Relaxed structures: HfGe2 on BeTe(001)

The contact is strained to fit the semiconductor's face, in one or more orientations, and the learned potential PET-MAD chose the terminations. DFT then relaxed each cell, with the semiconductor's middle held.

A periodic cell with two interfaces (Be32Ge40Hf24Te36), relaxed in r2SCAN:
132
Lattice="8.0047 0 0 0 8.0047 0 -0.0066 2.0021 44.1318" pbc="T T T"
Te 0 2.001 0
Te 4.002 2.001 0
Te 0 6.003 0
Te 4.002 6.003 0
Be 2.001 2.001 1.415
Be 6.003 2.001 1.415
Be 2.001 6.003 1.415
Be 6.003 6.003 1.415
Te 2.001 4.002 2.83
Te 6.003 4.002 2.83
Te 2.001 8.005 2.83
Te 6.003 8.005 2.83
Be 0 4.002 4.245
Be 4.002 4.002 4.245
Be 0 8.005 4.245
Be 4.002 8.005 4.245
Te -0.001 2.001 5.668
Te 4.002 2.001 5.668
Te -0.001 6.003 5.668
Te 4.002 6.003 5.668
Be 2.001 2.001 7.085
Be 6.003 2.001 7.085
Be 2.001 6.003 7.085
Be 6.003 6.003 7.085
Te 2.001 4.002 8.506
Te 6.003 4.002 8.506
Te 2.001 8.004 8.506
Te 6.003 8.004 8.506
Be 0 4.003 9.92
Be 4.002 4.003 9.92
Be 0 8.005 9.92
Be 4.002 8.005 9.92
Te -0.001 2.001 11.319
Te 4.002 2.001 11.319
Te -0.001 6.004 11.319
Te 4.002 6.004 11.319
Hf 2 2.001 13.558
Hf 6.002 2.001 13.558
Hf 2 6.003 13.558
Hf 6.002 6.003 13.558
Ge -0.002 4.002 13.916
Ge 4.001 4.002 13.916
Ge -0.002 8.004 13.916
Ge 4.001 8.004 13.916
Ge 1.997 4.002 15.782
Ge 6 4.002 15.782
Ge 1.997 8.004 15.782
Ge 6 8.004 15.782
Hf 3.998 2.001 16.356
Hf 8 2.001 16.356
Hf 3.998 6.003 16.356
Hf 8 6.003 16.356
Ge 1.997 2.001 18.48
Ge 5.999 2.001 18.48
Ge 3.998 4.002 18.494
Ge 8.001 4.002 18.494
Ge 1.997 6.003 18.48
Ge 5.999 6.003 18.48
Ge 3.998 8.004 18.494
Ge 8.001 8.004 18.494
Hf 1.997 4.002 20.596
Hf 5.999 4.002 20.596
Hf 1.997 8.004 20.596
Hf 5.999 8.004 20.596
Ge 3.998 2.001 21.149
Ge 8 2.001 21.149
Ge 3.998 6.003 21.149
Ge 8 6.003 21.149
Ge 1.996 2.001 22.944
Ge 5.998 2.001 22.943
Ge 1.996 6.004 22.944
Ge 5.998 6.004 22.943
Hf 3.997 4.003 23.486
Hf 7.999 4.003 23.486
Hf 3.997 8.005 23.486
Hf 7.999 8.005 23.486
Ge 3.997 2.001 25.611
Ge 7.999 2.001 25.611
Ge 1.996 4.003 25.602
Ge 5.998 4.003 25.602
Ge 3.997 6.004 25.611
Ge 8 6.004 25.611
Ge 1.996 8.005 25.602
Ge 5.998 8.005 25.602
Hf 1.995 2.001 27.697
Hf 5.998 2.002 27.697
Hf 1.995 6.004 27.697
Hf 5.998 6.004 27.697
Ge 3.997 4.003 28.33
Ge 7.999 4.003 28.33
Ge 3.997 8.005 28.33
Ge 7.999 8.005 28.33
Ge 1.997 4.003 30.17
Ge 5.999 4.003 30.169
Ge 1.997 8.005 30.169
Ge 5.999 8.005 30.17
Hf -0.004 2.002 30.559
Hf 3.999 2.002 30.559
Hf -0.004 6.004 30.559
Hf 3.999 6.004 30.559
Te -0.005 4.003 32.822
Te 3.997 4.003 32.822
Te -0.005 8.006 32.822
Te 3.997 8.006 32.822
Be 1.996 4.003 34.229
Be 5.998 4.003 34.229
Be 1.996 8.005 34.229
Be 5.998 8.005 34.229
Te 1.996 2.002 35.643
Te 5.998 2.002 35.643
Te 1.996 6.004 35.643
Te 5.998 6.005 35.643
Be -0.006 2.002 37.058
Be 3.996 2.002 37.058
Be -0.006 6.004 37.058
Be 3.996 6.004 37.059
Te -0.006 4.003 38.472
Te 3.996 4.003 38.472
Te -0.006 8.006 38.472
Te 3.997 8.006 38.472
Be 1.995 4.003 39.887
Be 5.997 4.003 39.887
Be 1.995 8.006 39.887
Be 5.997 8.006 39.887
Te 1.995 2.002 41.302
Te 5.997 2.002 41.302
Te 1.995 6.005 41.302
Te 5.997 6.005 41.302
Be -0.007 2.002 42.717
Be 3.996 2.002 42.717
Be -0.007 6.005 42.717
Be 3.996 6.005 42.717

A periodic cell with two interfaces (Be32Ge24Hf16Te36), relaxed in r2SCAN:
108
Lattice="8.0047 0 0 0 8.0047 0 2.9494 3.967 37.0519" pbc="T T T"
Te 0 2.001 0
Te 4.002 2.001 0
Te 0 6.003 0
Te 4.002 6.003 0
Be 2.001 2.001 1.415
Be 6.003 2.001 1.415
Be 2.001 6.004 1.415
Be 6.003 6.004 1.415
Te 2.001 4.002 2.83
Te 6.003 4.002 2.83
Te 2.001 8.005 2.83
Te 6.003 8.005 2.83
Be 4.002 4.002 4.245
Be 8.005 4.002 4.245
Be 4.002 8.005 4.245
Be 8.005 8.005 4.245
Te 4.033 1.99 5.646
Te 8.036 1.99 5.646
Te 3.974 6.006 5.673
Te 7.977 6.006 5.673
Be 2.044 1.985 7.054
Be 6.046 1.985 7.054
Be 1.962 5.996 7.1
Be 5.965 5.996 7.1
Te 1.985 3.955 8.465
Te 5.987 3.955 8.465
Te 2.001 8.025 8.525
Te 6.004 8.025 8.525
Be 3.97 3.995 9.907
Be 7.972 3.995 9.907
Be 3.995 8.036 9.975
Be 7.997 8.036 9.975
Te 4.581 5.961 11.232
Te 8.583 5.961 11.232
Te 3.413 2.076 11.494
Te 7.415 2.076 11.494
Hf 2.805 4.823 13.094
Hf 6.808 4.823 13.094
Hf 1.154 1.747 13.786
Hf 5.156 1.747 13.786
Ge 2.826 7.465 14.025
Ge 6.828 7.465 14.025
Ge 4.852 4.633 14.869
Ge 8.854 4.633 14.869
Ge 3.062 2.808 15.293
Ge 7.064 2.808 15.293
Ge 4.888 7.861 15.775
Ge 8.891 7.861 15.775
Hf 2.866 5.794 16.445
Hf 6.869 5.794 16.445
Hf 5.025 2.512 17.19
Hf 9.028 2.512 17.19
Ge 2.943 8.374 17.71
Ge 6.945 8.374 17.71
Ge 4.909 5.52 18.402
Ge 8.912 5.52 18.402
Ge 2.982 3.753 18.751
Ge 6.985 3.753 18.751
Ge 4.942 8.798 19.429
Ge 8.944 8.798 19.429
Hf 2.934 6.673 20.026
Hf 6.937 6.673 20.026
Hf 4.968 3.416 20.671
Hf 8.97 3.416 20.671
Ge 2.953 9.329 21.271
Ge 6.955 9.329 21.271
Ge 4.957 6.314 22.036
Ge 8.96 6.314 22.036
Ge 2.956 4.484 22.28
Ge 6.958 4.484 22.28
Ge 4.957 9.615 22.985
Ge 8.959 9.615 22.985
Hf 2.95 7.594 23.384
Hf 6.953 7.594 23.384
Hf 4.967 4.138 24.099
Hf 8.97 4.138 24.099
Te 2.944 9.993 25.546
Te 6.947 9.993 25.546
Te 2.955 5.912 25.764
Te 6.957 5.912 25.764
Be 4.947 10.034 27.044
Be 8.95 10.034 27.044
Be 4.955 5.929 27.228
Be 8.958 5.929 27.228
Te 4.95 8.008 28.503
Te 8.952 8.008 28.503
Te 4.95 3.938 28.589
Te 8.953 3.938 28.589
Be 2.949 7.988 29.94
Be 6.951 7.988 29.94
Be 2.949 3.961 30
Be 6.952 3.961 30
Te 2.949 5.984 31.377
Te 6.951 5.983 31.377
Te 2.949 9.964 31.395
Te 6.952 9.964 31.395
Be 4.951 5.968 32.807
Be 8.953 5.968 32.807
Be 4.951 9.97 32.807
Be 8.953 9.97 32.807
Te 4.951 3.967 34.222
Te 8.953 3.967 34.222
Te 4.951 7.969 34.222
Te 8.953 7.969 34.222
Be 2.949 3.967 35.637
Be 6.952 3.967 35.637
Be 2.949 7.969 35.637
Be 6.952 7.969 35.637
